Relaxed structures from a DFT study of an O vacancy holding one H in amorphous In-Zn oxide (In:Zn = 1:3)

They can include metastable forms and reference structures, such as a clean host or a free molecule. Learned potentials proposed many of the starting structures, and made any amorphous part.

A periodic cell (HIn18O80Zn54, charge +1), relaxed in r2SCAN:
153
Lattice="12.4634 0 0 0 12.4634 0 0 0 12.4634" pbc="T T T"
O 10.481 6.979 0.163
O 3.299 3.688 0.363
Zn 7.749 7.736 0.363
Zn 4.342 2.073 0.841
Zn 7.239 4.754 0.791
Zn 10.982 5.008 0.881
In 10.581 9.122 0.942
Zn 4.059 5.38 0.976
O 6.165 11.858 0.964
O 0.661 1.972 1.11
Zn 9.062 2.752 1.204
Zn 2.798 8.222 1.246
Zn 9.989 12.117 1.199
Zn 1.554 3.86 1.286
O 4.794 8.777 1.291
Zn 0.73 10.519 1.32
O 0.156 8.472 1.358
O 8.914 10.39 1.367
In 4.319 11.011 1.426
O 3.285 0.537 1.594
O 2.645 6.431 1.807
O 5.798 2.579 1.902
O 8.88 4.583 1.879
O 5.79 5.573 1.909
Zn 6.727 0.918 1.967
O 8.769 1.026 1.981
O 2.45 10.018 1.956
O 11.501 11.085 2.012
O 7.851 7.591 2.239
O 11.436 5.735 2.672
In 5.801 7.586 2.753
O 10.219 8.331 2.925
Zn 0.353 1.646 3.021
In 9.355 6.26 2.966
Zn 5.494 4.029 3.095
O 1.351 3.374 3.249
In 12.204 7.75 3.396
In 8.536 9.507 3.42
Zn 3.102 0.606 3.591
O 6.457 9.523 3.631
O 4.103 11.358 3.645
Zn 2.952 6.48 3.715
O 11.061 1.088 3.892
Zn 0.203 4.773 3.907
O 6.736 0.612 4.002
In 8.852 0.756 4.088
O 3.893 4.817 4.064
In 2.512 10.077 4.12
In 11.584 11.436 4.077
O 1.205 0.187 4.161
O 0.413 9.639 4.27
Zn 5.918 11.352 4.277
O 1.149 6.477 4.381
O 3.582 8.271 4.484
O 9.32 11.204 4.526
Zn 2.742 3.382 4.718
O 6.009 6.954 4.813
O 6.239 3.738 4.887
O 8.761 5.619 4.906
Zn 5.731 1.859 5.141
O 3.704 1.664 5.152
O 11.304 7.268 5.327
Zn 5.509 8.854 5.342
O 11.582 4.014 5.368
Zn 10.898 2.2 5.522
Zn 8.032 3.902 5.515
Zn 5.133 5.317 5.47
O 8.956 2.175 5.631
Zn 10.523 5.518 5.739
O 8.671 8.721 5.687
Zn 7.687 7.023 5.809
Zn 0.817 0.523 6.063
O 6.188 10.694 6.069
Zn 0.652 6.991 6.18
O 11.874 11.522 6.187
O 1.882 4.102 6.286
Zn 0.369 9.866 6.319
O 2.323 10.103 6.332
Zn 3.015 8.249 6.46
In 8.215 10.586 6.652
Zn 0.169 3.579 6.998
H 2.206 6.932 7.047
In 10.309 8.156 7.033
O 5.87 1.663 7.095
O 12.009 1.731 7.087
O 4.752 8.568 7.183
In 3.872 1.063 7.434
O 4.65 5.224 7.381
O 12.422 8.377 7.449
O 7.779 3.813 7.545
O 10.309 6.124 7.569
O 8.721 12.43 7.64
O 1.852 0.465 7.708
Zn 8.379 1.894 7.678
O 7.335 6.763 7.703
Zn 10.701 11.937 7.685
Zn 5.332 10.351 7.828
O 9.995 10.027 7.939
Zn 5.366 6.926 7.973
In 5.763 3.508 8.126
In 2.663 4.57 8.092
Zn 2.338 11.028 8.105
Zn 8.612 5.411 8.341
O 3.723 2.799 8.614
O 7.156 10.12 8.572
O 4.153 11.676 8.569
O 0.443 4.385 8.744
Zn 0.391 1.235 8.934
Zn 11.456 5.652 9.104
Zn 7.342 8.249 9.169
Zn 7.461 11.977 9.246
Zn 0.443 8.551 9.316
O 11.424 12.393 9.426
O 1.401 10.126 9.479
O 8.76 2.034 9.698
O 9.174 7.906 9.66
O 5.647 7.522 9.812
O 9.742 5.04 9.916
O 6.203 0.647 10.049
In 9.604 9.848 10.041
O 12.43 6.968 10.145
O 5.763 3.895 10.208
O 2.733 4.864 10.169
Zn 9.785 0.623 10.454
Zn 4.612 12.208 10.532
O 0.779 2.052 10.718
Zn 3.873 3.217 10.684
Zn 0.912 4.064 10.677
Zn 6.885 2.188 10.822
Zn 5.996 5.745 10.777
O 8.615 11.484 10.815
Zn 9.237 3.52 10.909
Zn 2.896 6.503 11.028
Zn 9.413 6.576 11.046
Zn 2.312 10.052 11.149
Zn 12.004 11.468 11.073
O 3.791 1.353 11.411
O 11.17 9.718 11.43
In 5.152 8.601 11.617
O 4.159 10.53 11.575
O 2.158 8.115 11.744
O 7.173 9.136 11.715
O 7.611 6.108 11.828
O 4.588 6.521 11.924
O 10.828 0.355 12.085
Zn 11.786 2.026 12.149
O 1.211 11.438 12.089
O 7.734 3.131 12.21
In 0.201 7.11 12.198
In 1.967 0.917 12.326
O 10.504 3.377 12.439
O 0.484 4.985 12.413
Zn 7.523 10.912 12.452

A periodic cell (HIn18O80Zn54, charge +1), relaxed in HSE06:
153
Lattice="12.4634 0 0 0 12.4634 0 0 0 12.4634" pbc="T T T"
Zn 7.518 10.9 -0.001
O 10.48 6.989 0.161
O 3.307 3.693 0.364
Zn 7.737 7.729 0.365
Zn 7.258 4.759 0.795
Zn 4.321 2.07 0.856
Zn 10.979 5.022 0.881
Zn 4.073 5.385 0.985
In 10.581 9.12 0.952
O 6.163 11.838 0.998
O 0.679 1.976 1.103
Zn 9.063 2.755 1.198
Zn 2.811 8.205 1.236
Zn 9.991 12.121 1.216
Zn 1.561 3.876 1.277
O 4.801 8.762 1.304
Zn 0.732 10.504 1.319
O 0.14 8.465 1.358
O 8.926 10.383 1.365
In 4.316 11.003 1.423
O 3.278 0.518 1.59
O 2.649 6.42 1.808
O 5.781 2.559 1.918
O 8.891 4.59 1.886
O 5.8 5.577 1.917
O 2.457 10.004 1.95
Zn 6.73 0.911 1.987
O 8.773 1.034 2.002
O 11.511 11.095 2.018
O 7.861 7.585 2.24
O 11.417 5.746 2.679
In 5.825 7.586 2.755
O 10.211 8.334 2.925
Zn 0.354 1.662 3.018
In 9.35 6.26 2.971
Zn 5.507 4.028 3.096
O 1.338 3.393 3.246
In 12.19 7.756 3.389
In 8.548 9.52 3.415
Zn 3.096 0.576 3.603
O 6.481 9.515 3.626
O 4.099 11.334 3.64
Zn 2.939 6.461 3.712
O 11.06 1.097 3.896
Zn 0.184 4.782 3.908
O 6.748 0.602 4.021
In 8.857 0.75 4.098
O 3.897 4.811 4.067
In 2.523 10.041 4.101
In 11.593 11.455 4.07
O 1.193 0.21 4.16
O 0.422 9.647 4.244
Zn 5.923 11.339 4.263
O 1.133 6.491 4.364
O 3.583 8.256 4.479
O 9.339 11.208 4.497
Zn 2.738 3.385 4.719
O 6.017 6.959 4.809
O 6.24 3.734 4.889
O 8.757 5.619 4.904
Zn 5.731 1.855 5.15
O 3.703 1.659 5.155
O 11.297 7.273 5.311
Zn 5.508 8.849 5.336
O 11.575 4.031 5.385
Zn 10.898 2.214 5.522
Zn 8.027 3.895 5.52
Zn 5.139 5.317 5.464
O 8.957 2.166 5.633
Zn 10.509 5.533 5.745
O 8.678 8.736 5.695
Zn 7.693 7.031 5.814
Zn 0.808 0.523 6.07
O 6.197 10.681 6.055
Zn 0.644 6.986 6.164
O 11.866 11.521 6.177
O 1.889 4.11 6.295
Zn 0.387 9.88 6.284
O 2.331 10.115 6.302
Zn 3.018 8.262 6.454
In 8.198 10.57 6.677
Zn 0.176 3.585 7
In 10.326 8.177 6.995
O 5.857 1.681 7.107
O 12.014 1.743 7.087
H 2.199 6.937 7.056
O 4.748 8.569 7.179
In 3.867 1.079 7.431
O 4.649 5.228 7.382
O 12.424 8.392 7.41
O 7.772 3.817 7.549
O 10.301 6.167 7.567
O 8.719 12.409 7.638
O 1.86 0.469 7.704
Zn 8.38 1.887 7.682
O 7.331 6.776 7.708
Zn 10.697 11.907 7.69
Zn 5.324 10.355 7.808
Zn 5.368 6.935 7.976
O 9.988 10.003 7.955
In 5.759 3.521 8.118
In 2.669 4.566 8.09
Zn 2.363 11.037 8.088
Zn 8.611 5.423 8.334
O 3.723 2.807 8.603
O 7.136 10.118 8.564
O 4.169 11.701 8.552
O 0.442 4.411 8.736
Zn 0.384 1.223 8.934
Zn 11.447 5.669 9.098
Zn 7.327 8.259 9.187
Zn 0.49 8.527 9.262
Zn 7.463 11.952 9.264
O 1.484 10.07 9.445
O 11.428 12.371 9.43
O 8.766 2.026 9.697
O 9.137 7.918 9.719
O 5.627 7.526 9.82
O 9.74 5.04 9.908
O 6.226 0.616 10.101
O 12.414 6.993 10.14
In 9.638 9.83 10.053
O 5.763 3.894 10.193
O 2.73 4.864 10.154
Zn 9.779 0.598 10.444
Zn 4.605 12.21 10.528
O 0.772 2.054 10.717
Zn 3.872 3.213 10.677
Zn 0.91 4.069 10.664
Zn 6.893 2.196 10.807
Zn 5.987 5.751 10.78
O 8.634 11.45 10.812
Zn 9.247 3.515 10.906
Zn 2.891 6.491 11.038
Zn 9.405 6.558 11.054
Zn 11.977 11.491 11.12
Zn 2.304 10.042 11.152
O 3.771 1.35 11.409
O 11.17 9.729 11.457
In 5.141 8.599 11.626
O 4.155 10.515 11.585
O 7.138 9.133 11.74
O 7.601 6.105 11.831
O 2.139 8.1 11.75
O 4.58 6.529 11.927
O 10.81 0.379 12.094
O 1.211 11.443 12.084
Zn 11.794 2.036 12.157
O 7.739 3.132 12.209
In 0.184 7.125 12.183
In 1.966 0.912 12.328
O 10.509 3.385 12.44
O 0.481 5.008 12.403

A periodic cell (In18O81Zn54), relaxed in r2SCAN:
153
Lattice="12.4634 0 0 0 12.4634 0 0 0 12.4634" pbc="T T T"
O 10.503 3.463 0.047
O 10.508 6.976 0.166
O 3.28 3.696 0.376
Zn 7.685 7.76 0.373
Zn 4.329 2.093 0.813
Zn 7.196 4.731 0.829
Zn 11.167 5.072 0.855
Zn 4.039 5.378 0.999
In 10.566 9.11 0.988
O 6.183 11.842 0.983
O 0.657 1.991 1.11
Zn 9.957 12.117 1.206
Zn 9.067 2.797 1.257
Zn 1.558 3.901 1.294
Zn 2.773 8.203 1.281
O 4.773 8.769 1.308
Zn 0.727 10.496 1.302
O 0.156 8.463 1.374
O 8.901 10.381 1.372
In 4.314 11.012 1.402
O 3.282 0.544 1.575
Zn 6.723 0.935 1.944
O 5.791 2.594 1.87
O 5.752 5.582 1.934
O 2.639 6.419 1.859
O 8.763 1.036 1.975
O 2.443 10.018 1.954
O 11.504 11.106 1.986
O 8.675 4.492 2.094
O 7.85 7.586 2.243
O 11.419 5.702 2.693
In 5.793 7.584 2.766
O 10.213 8.312 2.943
Zn 0.342 1.682 3.024
In 9.338 6.217 2.97
Zn 5.512 4.018 3.105
O 1.347 3.398 3.246
In 12.206 7.731 3.415
In 8.53 9.497 3.441
Zn 3.092 0.587 3.586
O 6.446 9.523 3.636
O 4.098 11.348 3.621
Zn 2.952 6.461 3.761
O 11.052 1.115 3.888
O 6.73 0.627 3.985
Zn 0.198 4.765 3.962
In 8.844 0.769 4.078
O 3.898 4.796 4.082
In 2.533 10.031 4.114
In 11.588 11.457 4.054
O 1.193 0.238 4.167
O 0.411 9.653 4.236
Zn 5.915 11.364 4.245
O 1.146 6.464 4.425
O 3.585 8.237 4.524
O 9.329 11.22 4.498
Zn 2.751 3.359 4.718
O 6.032 6.964 4.818
O 6.241 3.725 4.893
O 8.756 5.633 4.941
O 3.727 1.634 5.151
Zn 5.752 1.845 5.171
O 11.266 7.216 5.299
Zn 5.515 8.868 5.347
O 11.588 3.995 5.421
Zn 10.878 2.193 5.545
Zn 8.033 3.91 5.511
Zn 5.156 5.329 5.459
O 8.936 2.172 5.636
O 8.654 8.755 5.663
Zn 10.504 5.483 5.788
Zn 7.692 7.04 5.84
O 6.196 10.754 6.049
Zn 0.804 0.532 6.076
Zn 0.587 6.932 6.232
O 11.86 11.545 6.162
O 1.911 3.924 6.329
Zn 0.399 9.913 6.288
O 2.35 10.132 6.289
Zn 3.035 8.259 6.551
In 8.198 10.609 6.669
Zn 0.193 3.508 7.047
In 10.308 8.182 6.979
O 5.882 1.696 7.13
O 11.943 1.681 7.133
O 4.806 8.627 7.182
In 3.828 1.161 7.421
O 4.709 5.292 7.361
O 12.356 8.467 7.369
O 2.081 6.879 7.537
O 7.782 3.845 7.552
O 10.297 6.167 7.59
O 1.828 0.461 7.73
Zn 8.331 1.908 7.693
O 7.377 6.843 7.743
Zn 10.699 11.971 7.668
O 8.722 12.452 7.665
Zn 5.321 10.426 7.804
O 9.967 10.043 7.911
In 2.631 4.82 8.028
Zn 5.408 6.988 7.985
In 5.746 3.57 8.109
Zn 2.398 11.045 8.082
Zn 8.601 5.45 8.361
O 3.704 2.912 8.559
O 7.119 10.145 8.564
O 4.185 11.782 8.551
O 0.386 4.36 8.759
Zn 1.02 8.104 8.921
Zn 0.365 1.217 8.963
Zn 11.441 5.661 9.114
Zn 7.344 8.335 9.284
O 1.767 9.794 9.319
Zn 7.494 11.932 9.297
O 11.422 12.319 9.457
O 8.772 2.056 9.714
O 5.65 7.522 9.841
O 9.159 7.945 9.771
O 9.725 5.059 9.937
In 9.817 9.839 10.014
O 0.03 6.966 10.071
O 6.28 0.575 10.196
O 5.774 3.893 10.21
O 2.718 4.861 10.159
Zn 9.763 0.615 10.444
Zn 4.608 12.221 10.525
Zn 3.841 3.226 10.597
O 0.742 2.05 10.734
Zn 0.911 4.084 10.651
Zn 6.888 2.211 10.824
Zn 5.987 5.745 10.798
O 8.703 11.409 10.816
Zn 9.239 3.542 10.943
Zn 2.864 6.467 11.063
Zn 9.379 6.567 11.095
Zn 2.294 10.03 11.099
Zn 11.956 11.528 11.195
O 3.771 1.381 11.375
O 11.253 9.715 11.524
In 5.077 8.597 11.624
O 4.139 10.555 11.595
O 7.091 9.141 11.722
O 2.189 8.113 11.783
O 7.592 6.099 11.883
O 4.57 6.505 11.939
O 1.23 11.435 12.05
O 10.79 0.423 12.108
In 0.177 7.248 12.085
Zn 11.764 2.091 12.175
O 7.752 3.14 12.225
In 1.959 0.936 12.318
O 0.533 5.059 12.389
Zn 7.524 10.906 12.423

A periodic cell (HIn18O80Zn54, charge -1), relaxed in r2SCAN:
153
Lattice="12.4634 0 0 0 12.4634 0 0 0 12.4634" pbc="T T T"
O 10.458 3.392 0.034
O 10.53 6.917 0.161
O 3.284 3.658 0.252
Zn 7.649 7.746 0.366
Zn 4.346 2.057 0.746
Zn 3.962 5.436 0.731
Zn 7.146 4.731 0.766
Zn 11.11 5.008 0.827
In 10.582 9.035 0.934
O 6.166 11.817 0.951
O 0.653 1.978 1.077
Zn 8.999 2.75 1.224
Zn 1.582 3.868 1.247
Zn 2.861 8.181 1.179
O 4.823 8.777 1.157
Zn 10.007 12.07 1.17
O 8.932 10.335 1.344
Zn 0.743 10.454 1.342
O 0.137 8.427 1.39
In 4.307 10.973 1.384
O 3.301 0.51 1.558
O 2.511 6.366 1.656
O 5.783 2.555 1.833
O 5.638 5.602 1.796
Zn 6.708 0.892 1.94
O 8.756 0.975 1.936
O 2.471 9.959 1.947
O 11.511 11.057 2.015
O 8.591 4.448 2.059
O 7.805 7.535 2.224
O 11.383 5.647 2.668
In 5.714 7.602 2.744
In 9.303 6.17 2.91
O 10.203 8.246 2.929
Zn 0.331 1.667 2.982
Zn 5.487 4.038 2.998
O 1.361 3.375 3.194
In 12.202 7.706 3.42
In 8.548 9.46 3.412
Zn 3.067 0.495 3.564
Zn 2.937 6.36 3.562
O 6.483 9.502 3.595
O 4.079 11.268 3.644
O 11.041 1.086 3.856
Zn 0.2 4.737 3.896
O 6.729 0.564 3.965
In 8.846 0.718 4.045
O 3.889 4.744 4.029
O 3.87 8.112 3.988
O 1.16 0.254 4.148
In 2.64 9.808 4.14
In 11.636 11.432 4.058
O 0.498 9.607 4.24
Zn 5.912 11.297 4.242
O 1.181 6.419 4.316
O 9.338 11.181 4.499
Zn 2.752 3.295 4.659
O 6.263 3.706 4.781
O 6.119 6.895 4.801
O 8.852 5.596 4.913
O 3.741 1.574 5.084
Zn 5.745 1.84 5.096
Zn 5.449 8.742 5.31
O 11.625 3.982 5.388
Zn 5.17 5.295 5.389
O 11.448 7.245 5.38
Zn 10.865 2.201 5.483
Zn 8.036 3.902 5.452
O 8.928 2.152 5.581
O 8.753 8.711 5.666
Zn 10.606 5.525 5.759
Zn 7.775 7.015 5.787
Zn 0.775 0.543 6.049
O 6.192 10.609 6.019
Zn 0.858 6.901 6.231
O 11.907 11.462 6.157
Zn 0.44 9.81 6.274
O 1.949 3.61 6.355
O 2.4 9.884 6.378
In 8.215 10.558 6.627
Zn 0.16 3.467 7.034
In 10.399 8.169 7.026
O 11.878 1.638 7.096
O 5.846 1.677 7.055
O 4.719 8.507 7.12
Zn 2.851 8.001 7.199
O 4.712 5.227 7.298
In 3.797 1.151 7.36
O 7.78 3.808 7.503
O 0.003 8.405 7.492
Zn 8.362 1.887 7.645
O 10.321 6.14 7.576
Zn 10.71 11.957 7.633
O 8.712 12.425 7.602
O 1.81 0.456 7.685
O 7.423 6.784 7.683
Zn 5.291 10.323 7.747
In 2.619 4.752 7.933
Zn 5.466 6.909 7.909
O 9.985 10.035 7.921
In 5.743 3.514 8.091
Zn 2.329 11.019 8.068
Zn 8.639 5.383 8.32
O 7.117 10.121 8.525
O 4.144 11.702 8.468
O 3.707 2.872 8.565
O 0.368 4.367 8.711
Zn 0.364 1.198 8.938
Zn 11.467 5.702 9.118
H 2.772 7.806 9.081
Zn 7.43 8.277 9.139
Zn 7.461 11.945 9.22
Zn 0.64 8.514 9.31
O 11.387 12.36 9.419
O 1.315 10.269 9.498
O 8.767 2.044 9.677
O 5.75 7.532 9.74
O 9.227 7.926 9.709
O 9.739 5.048 9.926
O 6.218 0.634 10.023
In 9.704 9.868 10.03
O 2.703 4.941 10.058
O 5.766 3.908 10.177
O 0.006 6.979 10.173
Zn 9.772 0.62 10.443
Zn 4.582 12.23 10.426
Zn 2.937 6.832 10.464
Zn 3.811 3.278 10.585
Zn 0.967 4.087 10.595
O 0.749 2.052 10.697
Zn 5.975 5.769 10.733
Zn 6.869 2.202 10.769
O 8.623 11.466 10.789
Zn 9.225 3.528 10.914
Zn 9.401 6.573 11.077
Zn 2.281 10.091 11.142
Zn 12.042 11.47 11.06
O 3.766 1.357 11.334
In 5.139 8.635 11.492
O 11.187 9.743 11.48
O 4.155 10.561 11.484
O 4.454 6.582 11.705
O 7.166 9.136 11.674
O 7.578 6.101 11.835
O 2.135 8.203 11.753
O 10.828 0.369 12.071
Zn 11.763 2.059 12.132
O 1.204 11.453 12.136
O 7.715 3.125 12.177
In 0.341 7.075 12.22
In 1.963 0.927 12.299
O 0.482 4.932 12.372
Zn 7.535 10.89 12.434

A periodic cell (HIn18O80Zn54, charge -1), relaxed in HSE06:
153
Lattice="12.4634 0 0 0 12.4634 0 0 0 12.4634" pbc="T T T"
O 10.464 3.404 0.029
O 10.509 6.937 0.149
O 3.29 3.654 0.294
Zn 7.621 7.715 0.381
Zn 4.32 2.057 0.804
Zn 7.152 4.716 0.775
Zn 11.108 5.03 0.818
Zn 3.982 5.43 0.769
In 10.56 9.037 0.944
O 6.162 11.814 0.966
O 0.663 1.982 1.074
Zn 9.006 2.757 1.22
Zn 2.847 8.17 1.182
O 4.814 8.769 1.184
Zn 10.008 12.076 1.188
Zn 1.581 3.893 1.253
Zn 0.73 10.451 1.321
O 0.108 8.43 1.373
O 8.933 10.338 1.356
In 4.304 10.976 1.371
O 3.284 0.503 1.557
O 2.55 6.362 1.684
O 5.659 5.608 1.821
O 5.777 2.547 1.867
O 2.465 9.969 1.926
Zn 6.72 0.891 1.954
O 8.768 0.988 1.962
O 11.518 11.078 2.025
O 8.582 4.441 2.076
O 7.793 7.529 2.24
O 11.328 5.65 2.664
In 5.71 7.605 2.764
In 9.271 6.163 2.921
O 10.182 8.25 2.922
Zn 0.338 1.664 2.984
Zn 5.505 4.049 3.023
O 1.345 3.377 3.205
In 12.175 7.715 3.39
In 8.555 9.47 3.417
Zn 3.072 0.492 3.581
Zn 2.928 6.371 3.587
O 6.503 9.504 3.596
O 4.095 11.277 3.61
O 11.047 1.083 3.875
Zn 0.156 4.733 3.878
O 6.747 0.571 3.982
O 3.898 4.76 4.042
O 3.86 8.14 4.019
O 1.167 0.255 4.147
In 8.858 0.712 4.058
In 2.631 9.84 4.087
In 11.64 11.438 4.061
O 1.132 6.414 4.232
O 0.491 9.611 4.21
Zn 5.923 11.304 4.225
O 9.351 11.181 4.484
Zn 2.746 3.325 4.671
O 6.253 3.719 4.818
O 6.108 6.912 4.818
O 8.825 5.601 4.918
O 3.732 1.595 5.109
Zn 5.75 1.847 5.103
O 11.428 7.257 5.348
Zn 5.484 8.774 5.302
O 11.586 3.998 5.385
Zn 5.154 5.313 5.412
Zn 10.87 2.2 5.5
Zn 8.036 3.891 5.465
O 8.933 2.139 5.589
Zn 10.581 5.55 5.748
O 8.752 8.72 5.686
Zn 7.766 7.022 5.812
O 6.213 10.632 6.009
Zn 0.788 0.528 6.057
Zn 0.856 6.946 6.134
Zn 0.482 9.821 6.246
O 11.908 11.464 6.156
O 1.921 3.837 6.315
O 2.437 10.017 6.277
In 8.21 10.544 6.651
Zn 2.901 8.046 6.825
Zn 0.161 3.528 7.014
In 10.428 8.186 6.998
O 5.869 1.681 7.067
O 11.942 1.687 7.087
O 4.724 8.533 7.109
O 4.688 5.227 7.334
In 3.843 1.116 7.363
O 7.782 3.804 7.513
O 0.004 8.428 7.452
Zn 8.354 1.865 7.647
O 10.306 6.174 7.566
O 8.724 12.397 7.609
O 1.844 0.471 7.68
O 7.38 6.777 7.7
Zn 5.298 10.338 7.731
Zn 10.718 11.891 7.654
Zn 5.42 6.932 7.929
O 9.975 10.004 7.943
In 2.657 4.66 8.009
In 5.756 3.522 8.079
Zn 2.362 11.031 8.053
Zn 8.633 5.399 8.314
O 3.73 2.834 8.544
O 7.105 10.109 8.516
O 4.174 11.72 8.47
O 0.4 4.411 8.706
Zn 0.371 1.2 8.927
Zn 11.456 5.719 9.103
H 2.678 7.632 9.097
Zn 0.903 8.349 9.165
Zn 7.395 8.276 9.157
Zn 7.472 11.907 9.244
O 1.414 10.176 9.441
O 11.409 12.349 9.419
O 8.772 2.025 9.679
O 5.706 7.541 9.76
O 9.171 7.925 9.756
O 9.736 5.038 9.914
In 9.747 9.823 10.041
O 6.242 0.591 10.073
O 2.72 4.867 10.096
O 12.431 7.01 10.147
O 5.769 3.896 10.158
Zn 9.766 0.582 10.428
Zn 2.934 6.774 10.518
Zn 4.588 12.22 10.451
Zn 3.838 3.237 10.606
Zn 0.946 4.091 10.612
O 0.741 2.058 10.697
Zn 5.965 5.766 10.735
Zn 6.886 2.192 10.755
O 8.649 11.413 10.784
Zn 9.232 3.515 10.908
Zn 9.381 6.547 11.076
Zn 2.266 10.071 11.132
Zn 12.008 11.491 11.102
O 3.755 1.349 11.347
In 5.116 8.625 11.524
O 11.177 9.76 11.519
O 4.145 10.544 11.507
O 4.458 6.569 11.729
O 7.123 9.119 11.715
O 7.564 6.082 11.84
O 2.119 8.185 11.773
O 10.805 0.388 12.077
Zn 11.764 2.062 12.145
O 1.203 11.463 12.113
O 7.72 3.113 12.176
In 0.282 7.125 12.167
In 1.959 0.929 12.303
O 0.477 4.978 12.375
Zn 7.529 10.868 12.446

A periodic cell (HIn18O80Zn54, charge +1), relaxed in r2SCAN:
153
Lattice="12.4634 0 0 0 12.4634 0 0 0 12.4634" pbc="T T T"
O 10.459 3.446 0.069
O 10.474 6.982 0.136
Zn 7.676 7.708 0.344
O 3.241 3.675 0.463
Zn 7.095 4.65 0.814
Zn 11.105 5.093 0.815
Zn 4.333 2.111 0.869
Zn 3.954 5.434 0.873
O 6.173 11.893 0.944
In 10.546 9.085 1.016
O 0.616 1.982 1.152
Zn 2.755 8.281 1.2
Zn 9.966 12.103 1.232
Zn 9.025 2.78 1.271
Zn 1.525 3.848 1.341
O 4.772 8.826 1.262
Zn 0.683 10.508 1.299
O 0.119 8.456 1.384
O 8.888 10.371 1.401
In 4.305 11.062 1.392
O 3.26 0.592 1.591
O 2.678 6.518 1.814
O 5.802 2.643 1.906
O 5.674 5.609 1.87
O 2.429 10.083 1.929
Zn 6.72 0.961 1.958
O 8.766 1.018 2.008
O 11.473 11.083 2.048
O 8.525 4.426 2.139
O 7.805 7.59 2.223
O 11.277 5.692 2.68
In 5.739 7.601 2.711
In 9.219 6.173 2.928
O 10.167 8.274 2.999
Zn 0.343 1.572 3.05
Zn 5.447 4.101 3.108
O 1.31 3.319 3.329
In 12.159 7.748 3.442
In 8.492 9.487 3.425
Zn 3.102 0.696 3.6
O 6.418 9.535 3.613
O 4.116 11.454 3.596
Zn 2.943 6.583 3.699
Zn 0.062 4.692 3.784
O 6.711 0.665 4.004
O 11.06 1.042 3.957
In 8.835 0.764 4.108
O 3.838 4.89 4.114
In 2.474 10.22 4.074
In 11.561 11.388 4.127
O 1.222 0.119 4.164
O 1.08 6.37 4.175
O 0.399 9.621 4.244
Zn 5.911 11.385 4.253
O 3.494 8.364 4.514
O 9.279 11.194 4.559
Zn 2.644 3.545 4.805
O 5.964 6.988 4.786
O 6.204 3.795 4.906
O 8.767 5.651 4.949
Zn 5.684 1.916 5.125
O 3.607 1.801 5.181
Zn 5.449 8.884 5.308
O 11.576 4.032 5.4
Zn 8.02 3.908 5.499
Zn 5.095 5.373 5.498
O 11.453 7.334 5.549
Zn 10.907 2.195 5.559
O 8.959 2.182 5.652
Zn 10.532 5.566 5.737
O 8.645 8.708 5.717
Zn 7.617 7.022 5.807
O 6.19 10.72 6.036
Zn 0.872 0.386 6.102
Zn 0.802 6.442 6.069
O 2.34 10.454 6.227
O 11.93 11.365 6.241
Zn 0.453 9.675 6.275
O 1.751 4.644 6.36
Zn 2.972 8.558 6.491
In 8.221 10.608 6.61
O 12.1 1.743 7.048
Zn 0.16 3.616 7.047
O 5.855 1.671 7.07
O 1.197 8.025 7.086
In 10.186 8.076 7.087
O 4.731 8.608 7.172
In 3.865 1.067 7.426
O 4.617 5.277 7.407
O 7.768 3.798 7.539
O 10.304 6.074 7.604
O 8.797 12.385 7.648
Zn 8.394 1.87 7.684
O 7.332 6.766 7.708
Zn 10.765 11.847 7.715
O 1.85 0.508 7.786
Zn 5.347 10.397 7.797
Zn 5.34 6.981 7.997
O 10.145 9.922 7.978
In 5.743 3.535 8.08
Zn 2.326 11.071 8.136
In 2.647 4.662 8.233
Zn 8.582 5.381 8.356
O 3.693 2.845 8.53
O 7.182 10.114 8.505
O 4.17 11.702 8.56
O 0.427 4.339 8.823
Zn 0.384 1.262 8.966
H 2.743 7.087 9.04
Zn 1.218 8.085 9.071
Zn 11.443 5.627 9.169
Zn 7.361 8.287 9.184
Zn 7.505 11.907 9.269
O 1.466 9.957 9.367
O 11.437 12.384 9.45
O 8.774 2.025 9.69
O 9.172 7.878 9.672
O 5.694 7.549 9.818
O 9.716 5.011 9.938
O 12.377 7.071 10.027
O 6.245 0.59 10.053
In 9.768 9.772 10.079
O 5.765 3.884 10.176
O 2.725 4.743 10.313
Zn 9.766 0.594 10.448
Zn 4.614 12.214 10.524
Zn 3.886 3.178 10.656
Zn 2.989 6.666 10.66
O 0.721 2.045 10.782
Zn 6.883 2.168 10.786
Zn 0.925 4.049 10.779
Zn 5.976 5.745 10.775
O 8.68 11.395 10.8
Zn 9.214 3.503 10.952
Zn 9.354 6.538 11.066
Zn 2.249 10.076 11.097
Zn 11.964 11.511 11.144
O 3.79 1.366 11.403
In 5.109 8.633 11.597
O 11.211 9.733 11.562
O 4.119 10.561 11.557
O 2.133 8.162 11.733
O 7.14 9.135 11.719
O 4.513 6.548 11.83
O 7.577 6.043 11.873
O 10.773 0.389 12.115
In 0.196 7.242 12.074
O 1.201 11.47 12.075
Zn 11.721 2.06 12.215
O 7.715 3.078 12.21
In 1.949 0.958 12.336
O 0.48 5.063 12.446
Zn 7.526 10.9 12.451
